Relaxed surfaces of CuScSnS3 (Pnma)

Miller indices refer to the conventional cell with roughly a = 9.9 Å, b = 3.8 Å, c = 12.9 Å. A slab's termination, or an adsorbate's site, needn't be the most stable one. Unless it was free, the lattice is the bulk crystal's, which may come from another functional.

A (001) slab (8 Cu, 24 S, 8 Sc and 8 Sn atoms), relaxed in r2SCAN with the first 16 atoms held:
48
Lattice="7.5796 0 0 0 9.7731 0 0 0 27.829" pbc="T T F"
S 0.947 2.315 11.703
S 4.737 2.315 11.703
S 2.842 5.308 12.415
S 6.632 5.308 12.415
S 2.842 9.029 12.459
S 6.632 9.029 12.459
Sn 2.842 2.807 13.821
Sn 6.632 2.807 13.821
Sn 0.947 6.966 14.008
Sn 4.737 6.966 14.008
S 0.947 0.744 15.37
S 4.737 0.744 15.37
S 0.947 4.465 15.414
S 4.737 4.465 15.414
S 2.842 7.458 16.126
S 6.632 7.458 16.126
Sn 4.419 2.264 7.966
Sn 6.591 7.745 8.114
S 6.607 0.415 9.032
S 2.876 4.184 8.994
S 6.559 4.153 8.984
S 2.908 0.394 9.078
S 0.966 7.165 9.745
S 4.704 7.169 9.789
Cu 2.817 2.309 10.28
Cu 6.62 2.332 10.308
Sc 0.899 4.679 10.592
Sc 4.755 4.725 10.654
Sc 0.954 9.587 10.826
Sc 4.732 9.566 10.838
Cu 2.813 7.214 11.144
Cu 6.644 7.215 11.096
Cu 0.936 2.558 16.733
Cu 4.767 2.559 16.685
Sc 2.847 0.207 16.991
Sc 6.625 0.186 17.003
Sc 2.824 5.048 17.175
Sc 6.681 5.094 17.237
Cu 0.96 7.441 17.521
Cu 4.763 7.464 17.549
S 2.875 2.604 18.04
S 6.614 2.608 18.084
S 1.021 5.62 18.845
S 4.704 5.589 18.835
S 0.973 9.358 18.797
S 4.671 9.38 18.751
Sn 0.989 2.028 19.715
Sn 3.161 7.509 19.863
